Relaxed structures from a DFT study of Sn on Ge's site next to a vacancy of Ge in Ge (Fd-3m)

They can include metastable forms and reference structures, such as a clean host or a free molecule. Learned potentials proposed many of the starting structures, and made any amorphous part.

A periodic cell (Ge214Sn, charge -2), relaxed in HSE06:
215
Lattice="-16.9712 0.0001 0 -0.0001 16.9732 0 0 0 -16.9735" pbc="T T T"
Ge -16.269 0.705 -16.268
Ge -10.599 0.715 -16.269
Ge -4.944 0.714 -16.266
Ge -13.426 3.527 -16.266
Ge -7.722 3.593 -16.262
Ge -2.114 3.567 -16.258
Ge -10.601 6.371 -16.266
Ge -13.454 9.181 -16.28
Ge -7.747 9.201 -16.258
Ge -16.378 11.909 -16.329
Ge -10.61 12.018 -16.268
Ge -13.468 14.819 -16.282
Ge -2.134 14.833 -16.28
Ge -7.787 14.861 -16.266
Ge -16.264 6.339 -16.245
Ge -4.767 6.547 -16.239
Ge -4.976 12.023 -16.245
Ge -0.89 7.752 -15.035
Ge -3.563 10.425 -15.035
Ge -12.022 2.111 -14.851
Ge -0.712 2.128 -14.856
Ge -14.835 4.939 -14.852
Ge -12.028 7.78 -14.858
Ge -14.908 10.577 -14.884
Ge -9.187 10.604 -14.856
Ge -12.044 13.42 -14.861
Ge -0.738 13.379 -14.884
Ge -6.376 13.452 -14.852
Ge -14.867 16.244 -14.861
Ge -9.204 16.265 -14.851
Ge -3.535 16.26 -14.857
Ge -6.364 2.122 -14.846
Ge -9.192 4.951 -14.846
Ge -3.558 4.952 -14.824
Ge -6.363 7.757 -14.824
Ge -16.379 9.132 -13.553
Ge -2.183 11.908 -13.553
Ge -13.475 11.995 -13.465
Ge -16.291 14.812 -13.465
Ge -13.446 0.69 -13.446
Ge -7.784 0.705 -13.437
Ge -2.122 0.704 -13.442
Ge -16.262 3.534 -13.436
Ge -10.609 3.531 -13.437
Ge -4.95 3.521 -13.425
Ge -2.099 6.338 -13.437
Ge -13.436 6.36 -13.438
Ge -7.794 6.365 -13.425
Ge -10.61 9.193 -13.442
Ge -4.977 9.216 -13.437
Ge -7.781 12.024 -13.436
Ge -10.624 14.841 -13.446
Ge -4.955 14.851 -13.438
Ge -14.907 7.775 -12.081
Ge -3.543 7.772 -12.053
Ge -0.739 10.577 -12.081
Ge -3.54 13.38 -12.081
Ge -14.854 2.111 -12.028
Ge -9.191 2.123 -12.016
Ge -3.536 2.111 -12.014
Ge -6.367 4.948 -12.02
Ge -0.708 4.938 -12.008
Ge -12.019 4.95 -12.018
Ge -9.203 7.779 -12.014
Ge -12.044 10.6 -12.04
Ge -6.377 10.608 -12.008
Ge -14.866 13.421 -12.039
Ge -9.204 13.433 -12.028
Ge -0.715 16.243 -12.04
Ge -12.028 16.259 -12.027
Ge -6.365 16.268 -12.018
Ge -16.272 0.691 -10.619
Ge -10.61 0.704 -10.61
Ge -4.951 0.707 -10.598
Ge -13.438 3.529 -10.611
Ge -7.775 3.54 -10.597
Ge -2.121 3.526 -10.599
Ge -16.264 6.36 -10.609
Ge -10.607 6.364 -10.598
Ge -4.946 6.369 -10.615
Ge -13.469 9.179 -10.642
Ge -7.788 9.194 -10.599
Ge -2.134 9.181 -10.626
Ge -16.291 11.996 -10.649
Ge -10.624 12.015 -10.619
Ge -4.955 12.022 -10.609
Ge -13.447 14.84 -10.621
Ge -7.785 14.849 -10.611
Ge -2.137 14.819 -10.642
Ge -12.018 2.123 -9.191
Ge -6.356 2.132 -9.177
Ge -0.706 2.111 -9.194
Ge -14.845 4.951 -9.192
Ge -9.182 4.958 -9.177
Ge -3.535 4.955 -9.191
Ge -12.029 7.782 -9.202
Ge -6.36 7.78 -9.191
Ge -0.712 7.78 -9.2
Ge -14.867 10.6 -9.217
Ge -9.203 10.61 -9.194
Ge -3.535 10.603 -9.2
Ge -12.028 13.434 -9.201
Ge -6.364 13.442 -9.192
Ge -0.715 13.42 -9.217
Ge -14.853 16.26 -9.201
Ge -9.192 16.269 -9.191
Ge -3.533 16.258 -9.202
Ge -13.436 0.705 -7.782
Ge -7.776 0.714 -7.773
Ge -2.124 0.715 -7.772
Ge -16.264 3.531 -7.782
Ge -10.6 3.539 -7.773
Ge -4.942 3.553 -7.757
Ge -13.425 6.364 -7.78
Ge -7.761 6.373 -7.757
Ge -2.121 6.37 -7.774
Ge -16.269 9.193 -7.782
Ge -10.599 9.191 -7.772
Ge -4.945 9.194 -7.774
Ge -13.446 12.015 -7.797
Ge -7.783 12.023 -7.782
Ge -2.122 12.018 -7.782
Ge -16.272 14.841 -7.797
Ge -10.61 14.851 -7.782
Ge -4.951 14.863 -7.78
Ge -14.843 2.124 -6.363
Ge -9.181 2.133 -6.353
Ge -12.004 4.959 -6.355
Ge -0.702 4.951 -6.365
Ge -14.84 7.78 -6.375
Ge -12.021 10.61 -6.376
Ge -6.364 10.614 -6.365
Ge -0.711 10.604 -6.359
Ge -14.854 13.433 -6.377
Ge -9.19 13.444 -6.363
Ge -3.536 13.447 -6.375
Ge -12.018 16.269 -6.364
Ge -6.356 16.283 -6.355
Ge -0.706 16.266 -6.376
Ge -3.52 2.155 -6.332
Ge -6.337 4.978 -6.325
Ge -9.16 7.795 -6.332
Ge -3.523 7.792 -6.348
Ge -16.263 0.706 -4.956
Ge -16.251 6.366 -4.966
Ge -13.425 9.194 -4.96
Ge -16.262 12.025 -4.954
Ge -10.609 12.023 -4.956
Ge -4.949 12.036 -4.967
Ge -13.437 14.85 -4.958
Ge -2.121 14.862 -4.96
Ge -10.6 0.714 -4.947
Ge -4.942 0.73 -4.934
Ge -13.424 3.541 -4.946
Ge -7.762 3.552 -4.935
Ge -2.117 3.594 -4.893
Ge -10.584 6.373 -4.934
Ge -4.918 6.396 -4.893
Ge -7.721 9.198 -4.893
Ge -2.114 9.202 -4.921
Ge -7.774 14.863 -4.946
Ge -12.004 2.133 -3.528
Ge -0.702 2.122 -3.536
Ge -6.337 2.161 -3.509
Ge -14.847 4.949 -3.538
Ge -9.153 4.978 -3.509
Ge -12.018 7.781 -3.532
Ge -0.68 7.758 -3.537
Ge -14.834 10.608 -3.549
Ge -9.192 10.614 -3.536
Ge -3.557 10.636 -3.537
Ge -12.019 13.443 -3.537
Ge -6.366 13.44 -3.538
Ge -0.707 13.453 -3.549
Ge -14.844 16.269 -3.537
Ge -9.182 16.283 -3.528
Ge -3.535 16.269 -3.532
Ge -3.474 5.065 -3.422
Ge -6.249 7.841 -3.422
Ge -13.424 0.708 -2.123
Ge -7.761 0.73 -2.113
Ge -2.122 0.714 -2.116
Ge -16.252 3.521 -2.122
Ge -10.584 3.553 -2.113
Ge -4.919 3.594 -2.09
Ge -13.441 6.37 -2.118
Ge -7.72 6.396 -2.09
Ge -16.265 9.217 -2.149
Ge -10.6 9.194 -2.116
Ge -13.436 12.023 -2.128
Ge -7.793 12.035 -2.122
Ge -2.098 12.022 -2.149
Ge -4.945 14.846 -2.118
Ge -16.264 14.852 -2.128
Ge -10.606 14.863 -2.123
Ge -2.093 6.547 -1.94
Ge -4.768 9.223 -1.94
Ge -14.841 2.112 -0.708
Ge -3.523 2.14 -0.694
Ge -9.16 2.154 -0.692
Ge -12.018 4.956 -0.706
Ge -0.68 4.95 -0.729
Ge -14.881 7.772 -0.716
Ge -9.174 7.792 -0.694
Ge -0.89 10.426 -0.734
Ge -12.028 10.603 -0.707
Ge -6.364 10.635 -0.729
Ge -14.907 13.38 -0.712
Ge -9.202 13.446 -0.708
Ge -3.543 13.406 -0.716
Ge -12.029 16.258 -0.705
Ge -6.359 16.269 -0.706
Ge -0.713 16.26 -0.707
Ge -6.25 5.065 -0.644
Sn -2.83 8.486 -0.002

A periodic cell (Ge214Sn, charge -1, net moment 1 μB), relaxed in HSE06:
215
Lattice="-16.9712 0.0001 0 -0.0001 16.9732 0 0 0 -16.9735" pbc="T T T"
Ge -16.264 0.704 -16.272
Ge -10.601 0.713 -16.264
Ge -4.943 0.728 -16.252
Ge -13.424 3.539 -16.264
Ge -7.764 3.55 -16.252
Ge -16.252 6.361 -16.279
Ge -10.586 6.372 -16.252
Ge -13.429 9.191 -16.272
Ge -16.264 12.023 -16.269
Ge -10.61 12.023 -16.272
Ge -4.954 12.035 -16.279
Ge -13.438 14.849 -16.272
Ge -7.776 14.863 -16.264
Ge -2.124 14.858 -16.272
Ge -2.116 3.59 -16.212
Ge -4.922 6.393 -16.214
Ge -7.724 9.199 -16.211
Ge -2.115 9.201 -16.241
Ge -0.703 2.121 -14.851
Ge -14.845 4.949 -14.853
Ge -0.685 7.763 -14.852
Ge -14.837 10.612 -14.862
Ge -9.193 10.612 -14.851
Ge -3.553 10.631 -14.852
Ge -12.019 13.442 -14.852
Ge -6.366 13.442 -14.853
Ge -0.703 13.45 -14.862
Ge -14.845 16.268 -14.852
Ge -12.006 2.131 -14.844
Ge -6.341 2.156 -14.829
Ge -9.158 4.974 -14.829
Ge -12.017 7.78 -14.848
Ge -9.184 16.281 -14.844
Ge -3.535 16.27 -14.848
Ge -3.483 5.058 -14.743
Ge -6.256 7.832 -14.743
Ge -16.263 9.204 -13.46
Ge -2.111 12.024 -13.46
Ge -13.426 0.707 -13.439
Ge -7.764 0.728 -13.43
Ge -2.122 0.712 -13.433
Ge -16.251 3.52 -13.442
Ge -10.586 3.551 -13.43
Ge -4.922 3.585 -13.41
Ge -13.437 6.367 -13.435
Ge -7.729 6.393 -13.41
Ge -10.602 9.194 -13.433
Ge -13.436 12.021 -13.44
Ge -7.795 12.036 -13.442
Ge -4.948 14.85 -13.435
Ge -16.265 14.851 -13.44
Ge -10.607 14.861 -13.439
Ge -2.094 6.53 -13.265
Ge -4.784 9.221 -13.265
Ge -0.87 10.445 -12.051
Ge -14.842 2.113 -12.021
Ge -3.524 2.137 -12.011
Ge -9.162 2.153 -12.01
Ge -0.679 4.947 -12.039
Ge -12.017 4.954 -12.022
Ge -6.259 5.056 -11.973
Ge -14.872 7.769 -12.029
Ge -9.178 7.791 -12.011
Ge -12.026 10.603 -12.022
Ge -6.368 10.636 -12.04
Ge -14.903 13.384 -12.029
Ge -9.202 13.445 -12.022
Ge -3.546 13.415 -12.029
Ge -12.029 16.258 -12.02
Ge -6.361 16.27 -12.022
Ge -0.712 16.261 -12.022
Sn -2.829 8.486 -11.316
Ge -16.37 11.917 -10.658
Ge -16.267 0.704 -10.609
Ge -10.599 0.715 -10.611
Ge -4.945 0.712 -10.609
Ge -13.427 3.528 -10.61
Ge -7.726 3.589 -10.602
Ge -2.111 3.558 -10.602
Ge -16.261 6.337 -10.591
Ge -10.602 6.37 -10.609
Ge -4.787 6.527 -10.58
Ge -13.451 9.182 -10.62
Ge -7.756 9.204 -10.602
Ge -10.611 12.019 -10.609
Ge -4.978 12.026 -10.591
Ge -13.467 14.821 -10.621
Ge -2.133 14.837 -10.62
Ge -7.787 14.86 -10.61
Ge -0.874 7.752 -9.367
Ge -3.563 10.442 -9.367
Ge -12.021 2.112 -9.192
Ge -6.363 2.122 -9.191
Ge -0.709 2.124 -9.196
Ge -14.834 4.937 -9.189
Ge -3.546 4.95 -9.171
Ge -9.192 4.952 -9.191
Ge -12.026 7.78 -9.199
Ge -6.365 7.769 -9.171
Ge -14.899 10.58 -9.221
Ge -9.191 10.606 -9.196
Ge -12.042 13.422 -9.201
Ge -0.735 13.388 -9.221
Ge -6.378 13.453 -9.189
Ge -14.865 16.246 -9.201
Ge -9.202 16.266 -9.192
Ge -3.536 16.261 -9.199
Ge -16.372 9.141 -7.888
Ge -2.174 11.915 -7.888
Ge -13.445 0.692 -7.787
Ge -7.783 0.705 -7.779
Ge -2.122 0.703 -7.783
Ge -16.262 3.532 -7.778
Ge -10.609 3.531 -7.779
Ge -4.954 3.523 -7.769
Ge -2.104 6.342 -7.779
Ge -13.435 6.361 -7.78
Ge -7.791 6.361 -7.769
Ge -10.611 9.193 -7.783
Ge -4.972 9.211 -7.779
Ge -13.47 12 -7.802
Ge -7.783 12.025 -7.778
Ge -16.287 14.817 -7.802
Ge -10.622 14.842 -7.787
Ge -4.954 14.852 -7.78
Ge -14.852 2.111 -6.367
Ge -9.19 2.124 -6.359
Ge -3.533 2.115 -6.359
Ge -0.703 4.939 -6.352
Ge -12.018 4.951 -6.359
Ge -6.364 4.951 -6.362
Ge -14.904 7.774 -6.42
Ge -9.199 7.782 -6.359
Ge -3.542 7.773 -6.39
Ge -12.042 10.601 -6.379
Ge -6.376 10.613 -6.352
Ge -0.736 10.58 -6.417
Ge -14.864 13.423 -6.379
Ge -9.204 13.435 -6.367
Ge -3.541 13.383 -6.42
Ge -0.714 16.245 -6.379
Ge -12.027 16.26 -6.367
Ge -6.364 16.269 -6.359
Ge -16.271 0.692 -4.959
Ge -10.61 0.704 -4.952
Ge -13.437 3.53 -4.952
Ge -16.265 6.361 -4.951
Ge -4.946 6.369 -4.954
Ge -13.468 9.181 -4.982
Ge -2.132 9.183 -4.966
Ge -16.288 11.999 -4.987
Ge -10.623 12.015 -4.96
Ge -4.954 12.022 -4.951
Ge -13.446 14.841 -4.961
Ge -7.785 14.85 -4.952
Ge -2.135 14.82 -4.982
Ge -4.951 0.709 -4.941
Ge -7.775 3.539 -4.94
Ge -2.123 3.529 -4.943
Ge -10.605 6.364 -4.941
Ge -7.785 9.192 -4.943
Ge -14.866 10.601 -3.557
Ge -0.715 13.421 -3.557
Ge -12.018 2.123 -3.533
Ge -6.356 2.132 -3.521
Ge -0.705 2.112 -3.536
Ge -14.845 4.951 -3.534
Ge -9.182 4.959 -3.521
Ge -3.534 4.955 -3.533
Ge -12.029 7.783 -3.544
Ge -6.36 7.781 -3.533
Ge -0.712 7.78 -3.541
Ge -9.202 10.61 -3.537
Ge -3.536 10.603 -3.541
Ge -12.028 13.435 -3.541
Ge -6.364 13.442 -3.534
Ge -14.852 16.26 -3.541
Ge -9.192 16.269 -3.533
Ge -3.532 16.259 -3.544
Ge -13.437 0.704 -2.124
Ge -7.776 0.714 -2.116
Ge -2.125 0.715 -2.113
Ge -16.264 3.531 -2.124
Ge -10.601 3.539 -2.116
Ge -4.942 3.552 -2.101
Ge -13.426 6.363 -2.121
Ge -7.763 6.373 -2.101
Ge -2.122 6.37 -2.116
Ge -16.269 9.192 -2.125
Ge -10.6 9.19 -2.113
Ge -4.945 9.194 -2.116
Ge -13.446 12.015 -2.137
Ge -7.783 12.023 -2.124
Ge -2.123 12.018 -2.125
Ge -16.272 14.841 -2.137
Ge -10.61 14.851 -2.124
Ge -4.952 14.861 -2.121
Ge -14.844 2.124 -0.706
Ge -9.182 2.132 -0.697
Ge -3.523 2.154 -0.675
Ge -12.006 4.958 -0.698
Ge -6.34 4.975 -0.671
Ge -0.704 4.951 -0.707
Ge -14.843 7.781 -0.715
Ge -9.161 7.793 -0.675
Ge -3.525 7.79 -0.692
Ge -12.023 10.61 -0.716
Ge -6.363 10.612 -0.707
Ge -0.711 10.605 -0.704
Ge -14.853 13.434 -0.718
Ge -9.191 13.443 -0.706
Ge -3.534 13.444 -0.715
Ge -12.018 16.269 -0.706
Ge -6.357 16.282 -0.698
Ge -0.706 16.264 -0.716

A periodic cell (Ge214Sn, charge -1, net moment 1 μB), relaxed in HSE06:
215
Lattice="-16.9712 0.0001 0 -0.0001 16.9732 0 0 0 -16.9735" pbc="T T T"
Ge -16.267 0.704 -16.268
Ge -10.599 0.716 -16.27
Ge -4.945 0.712 -16.267
Ge -13.427 3.529 -16.268
Ge -7.725 3.59 -16.261
Ge -2.111 3.559 -16.261
Ge -16.261 6.338 -16.252
Ge -10.602 6.37 -16.267
Ge -13.451 9.183 -16.278
Ge -7.757 9.204 -16.259
Ge -16.369 11.917 -16.316
Ge -10.611 12.02 -16.268
Ge -13.467 14.821 -16.279
Ge -2.133 14.837 -16.278
Ge -7.787 14.861 -16.268
Ge -4.789 6.53 -16.238
Ge -4.977 12.026 -16.248
Ge -0.871 7.752 -15.024
Ge -3.562 10.44 -15.026
Ge -12.022 2.113 -14.851
Ge -0.709 2.124 -14.855
Ge -12.026 7.78 -14.857
Ge -14.898 10.581 -14.879
Ge -9.191 10.607 -14.854
Ge -12.042 13.423 -14.859
Ge -0.736 13.388 -14.879
Ge -14.865 16.246 -14.859
Ge -9.203 16.267 -14.851
Ge -3.536 16.261 -14.857
Ge -6.363 2.122 -14.849
Ge -14.834 4.938 -14.848
Ge -9.193 4.952 -14.849
Ge -3.546 4.951 -14.83
Ge -6.366 7.77 -14.828
Ge -6.378 13.454 -14.848
Ge -16.371 9.142 -13.546
Ge -2.175 11.915 -13.547
Ge -13.47 12 -13.461
Ge -16.287 14.817 -13.461
Ge -13.445 0.692 -13.445
Ge -7.783 0.706 -13.437
Ge -2.122 0.704 -13.442
Ge -16.263 3.532 -13.437
Ge -10.609 3.531 -13.437
Ge -4.954 3.524 -13.428
Ge -2.106 6.344 -13.438
Ge -13.435 6.361 -13.438
Ge -7.792 6.361 -13.427
Ge -10.611 9.194 -13.442
Ge -4.974 9.213 -13.437
Ge -7.783 12.025 -13.436
Ge -10.622 14.843 -13.445
Ge -4.954 14.852 -13.438
Ge -14.903 7.774 -12.078
Ge -0.736 10.581 -12.075
Ge -3.541 13.383 -12.078
Ge -14.852 2.111 -12.026
Ge -9.19 2.124 -12.017
Ge -3.533 2.115 -12.018
Ge -0.703 4.94 -12.011
Ge -12.018 4.951 -12.018
Ge -6.364 4.951 -12.02
Ge -9.2 7.782 -12.017
Ge -3.543 7.774 -12.048
Ge -12.042 10.602 -12.038
Ge -6.377 10.613 -12.009
Ge -14.864 13.423 -12.037
Ge -9.204 13.435 -12.025
Ge -0.714 16.245 -12.038
Ge -12.027 16.261 -12.026
Ge -6.364 16.269 -12.018
Ge -16.272 0.692 -10.618
Ge -10.61 0.705 -10.61
Ge -4.951 0.71 -10.6
Ge -13.437 3.53 -10.611
Ge -7.775 3.54 -10.599
Ge -2.123 3.53 -10.602
Ge -16.265 6.362 -10.609
Ge -10.605 6.364 -10.6
Ge -4.946 6.369 -10.612
Ge -13.467 9.181 -10.64
Ge -7.786 9.193 -10.601
Ge -2.132 9.183 -10.625
Ge -16.288 11.999 -10.645
Ge -10.623 12.016 -10.618
Ge -4.954 12.023 -10.609
Ge -13.446 14.841 -10.619
Ge -2.135 14.82 -10.641
Ge -7.785 14.85 -10.61
Ge -12.018 2.123 -9.192
Ge -6.356 2.132 -9.179
Ge -0.705 2.112 -9.195
Ge -14.845 4.951 -9.193
Ge -9.182 4.959 -9.179
Ge -3.534 4.955 -9.191
Ge -12.028 7.783 -9.203
Ge -6.36 7.781 -9.191
Ge -0.712 7.78 -9.2
Ge -14.866 10.601 -9.215
Ge -9.203 10.61 -9.194
Ge -3.536 10.604 -9.2
Ge -12.028 13.435 -9.2
Ge -6.364 13.442 -9.192
Ge -0.715 13.422 -9.215
Ge -14.852 16.26 -9.2
Ge -9.192 16.269 -9.191
Ge -3.532 16.259 -9.203
Ge -13.436 0.704 -7.783
Ge -7.776 0.714 -7.774
Ge -2.125 0.715 -7.772
Ge -16.264 3.531 -7.782
Ge -10.601 3.539 -7.775
Ge -4.942 3.552 -7.759
Ge -13.426 6.364 -7.78
Ge -7.763 6.373 -7.759
Ge -2.121 6.37 -7.775
Ge -16.268 9.193 -7.783
Ge -10.6 9.191 -7.772
Ge -4.945 9.194 -7.775
Ge -13.446 12.015 -7.795
Ge -7.783 12.023 -7.782
Ge -2.123 12.018 -7.783
Ge -16.272 14.841 -7.795
Ge -10.61 14.851 -7.783
Ge -4.952 14.861 -7.779
Ge -14.843 2.124 -6.364
Ge -9.182 2.133 -6.355
Ge -12.005 4.958 -6.357
Ge -0.703 4.951 -6.365
Ge -14.842 7.781 -6.374
Ge -3.525 7.791 -6.35
Ge -12.023 10.61 -6.374
Ge -6.363 10.612 -6.365
Ge -0.711 10.605 -6.362
Ge -14.853 13.434 -6.376
Ge -9.191 13.444 -6.364
Ge -3.534 13.444 -6.373
Ge -12.018 16.269 -6.365
Ge -6.356 16.282 -6.356
Ge -0.706 16.264 -6.375
Ge -3.522 2.154 -6.334
Ge -6.34 4.975 -6.33
Ge -9.161 7.793 -6.334
Ge -16.264 0.705 -4.957
Ge -16.251 6.361 -4.965
Ge -13.428 9.192 -4.957
Ge -16.264 12.023 -4.954
Ge -10.61 12.023 -4.956
Ge -4.954 12.034 -4.963
Ge -13.438 14.85 -4.957
Ge -2.124 14.858 -4.957
Ge -10.601 0.713 -4.949
Ge -4.943 0.728 -4.936
Ge -13.424 3.539 -4.949
Ge -7.764 3.55 -4.937
Ge -2.116 3.591 -4.896
Ge -10.586 6.372 -4.937
Ge -4.921 6.393 -4.9
Ge -7.725 9.2 -4.897
Ge -2.114 9.2 -4.926
Ge -7.776 14.863 -4.948
Ge -12.006 2.131 -3.53
Ge -0.703 2.122 -3.537
Ge -6.341 2.157 -3.513
Ge -14.845 4.949 -3.539
Ge -9.158 4.974 -3.514
Ge -12.017 7.78 -3.533
Ge -0.683 7.761 -3.538
Ge -14.836 10.612 -3.547
Ge -9.193 10.613 -3.536
Ge -3.551 10.63 -3.536
Ge -12.019 13.442 -3.537
Ge -6.366 13.441 -3.537
Ge -0.703 13.449 -3.547
Ge -14.845 16.268 -3.537
Ge -9.183 16.282 -3.529
Ge -3.535 16.27 -3.532
Ge -3.482 5.059 -3.428
Ge -6.257 7.831 -3.428
Ge -13.426 0.707 -2.124
Ge -7.763 0.728 -2.115
Ge -2.121 0.713 -2.117
Ge -16.25 3.52 -2.127
Ge -10.586 3.551 -2.115
Ge -4.921 3.586 -2.095
Ge -13.437 6.367 -2.12
Ge -7.73 6.393 -2.095
Ge -16.262 9.204 -2.147
Ge -10.602 9.194 -2.117
Ge -13.436 12.022 -2.126
Ge -7.794 12.036 -2.126
Ge -2.111 12.023 -2.144
Ge -4.948 14.85 -2.119
Ge -16.265 14.852 -2.125
Ge -10.606 14.861 -2.124
Ge -4.786 9.222 -1.95
Ge -2.095 6.534 -1.949
Ge -14.841 2.113 -0.707
Ge -3.524 2.137 -0.697
Ge -9.161 2.153 -0.695
Ge -0.68 4.948 -0.726
Ge -12.017 4.954 -0.707
Ge -6.259 5.057 -0.658
Ge -14.871 7.77 -0.715
Ge -9.178 7.791 -0.696
Ge -0.868 10.444 -0.736
Ge -12.026 10.604 -0.707
Ge -6.367 10.636 -0.722
Ge -14.903 13.384 -0.714
Ge -9.201 13.445 -0.706
Ge -3.546 13.415 -0.713
Ge -12.029 16.258 -0.705
Ge -6.361 16.27 -0.706
Ge -0.712 16.261 -0.707
Sn -2.829 8.487 -0.001
